Relaxed structures: R-3m AgScO2(0001) on P63/mmc WS2(0001)

2 cells of AgScO2(0001) on 2 of WS2(0001), with [11-20] along [11-20]; the film is strained by −1.0% and −1.0% in the plane and +0.6% along its normal. The learned potential PET-MAD placed the film on the substrate, for up to three pairs of terminations. DFT then relaxed up to 6 Å on each side of the interface, with the rest of the substrate held and the rest of the film rigid, and the same atoms of each slab alone.

The interface (6 Ag, 12 O, 16 S, 6 Sc and 8 W atoms), relaxed in r2SCAN+rVV10:
48
Lattice="3.1674 0 0 0 5.4861 0 0 0 56" pbc="T T F"
S 1.585 0.913 7.261
S 0.001 3.656 7.261
W 3.167 1.827 8.823
W 1.583 4.57 8.823
S 1.584 0.914 10.385
S 0 3.657 10.385
S 0 1.829 13.438
S 1.584 4.572 13.438
W 1.584 0.914 15
W 0 3.657 15
S 0 1.829 16.562
S 1.584 4.572 16.562
S 1.584 0.914 19.648
S 0 3.657 19.648
W 0 1.829 21.209
W 1.584 4.572 21.209
S 1.584 0.914 22.771
S 0 3.657 22.771
S 0 0.03 25.863
S 1.584 2.77 25.854
W 0 1.867 27.42
W 1.584 4.592 27.417
S 0 0.029 28.969
S 1.584 2.773 28.995
Ag 0.001 0.193 31.287
O 1.585 4.646 32.745
O 0.002 1.8 32.843
Sc 0.002 3.655 33.754
Sc 1.585 0.95 33.949
O 1.585 2.808 34.869
O 0.002 5.456 34.897
Ag 0.002 0.026 36.952
Ag 1.586 2.769 36.952
O 0.002 0.026 39.023
O 1.586 2.769 39.023
Sc 0.002 1.855 40.065
Sc 1.586 4.598 40.065
O 1.586 0.941 41.108
O 0.002 3.684 41.108
Ag 1.586 0.941 43.179
Ag 0.002 3.683 43.179
O 1.591 0.913 45.244
O 0.005 3.718 45.233
Sc 1.588 2.751 46.213
Sc 0.007 0.047 46.337
O 0.006 1.873 47.278
O 1.589 4.582 47.362
Ag 0.004 3.578 48.779

The strained slab of R-3m AgScO2(0001) alone (6 Ag, 12 O and 6 Sc atoms), relaxed in r2SCAN+rVV10:
24
Lattice="3.1674 0 0 0 5.4861 0 0 0 30.72" pbc="T T F"
Ag 0.002 0.175 6.617
O 1.585 4.642 8.035
O 0.002 1.845 8.133
Sc 0.001 3.678 9.064
Sc 1.585 0.978 9.227
O 0.001 0.002 10.185
O 1.585 2.824 10.168
Ag 0.001 0.046 12.247
Ag 1.584 2.789 12.247
O 0.001 0.046 14.318
O 1.584 2.789 14.318
Sc 0.001 1.875 15.36
Sc 1.584 4.618 15.36
O 1.584 0.961 16.403
O 0.001 3.704 16.403
Ag 1.584 0.96 18.474
Ag 0.001 3.703 18.474
O 1.589 0.933 20.54
O 0.004 3.738 20.528
Sc 1.586 2.771 21.508
Sc 0.006 0.067 21.632
O 0.004 1.893 22.573
O 1.588 4.602 22.657
Ag 0.002 3.598 24.074
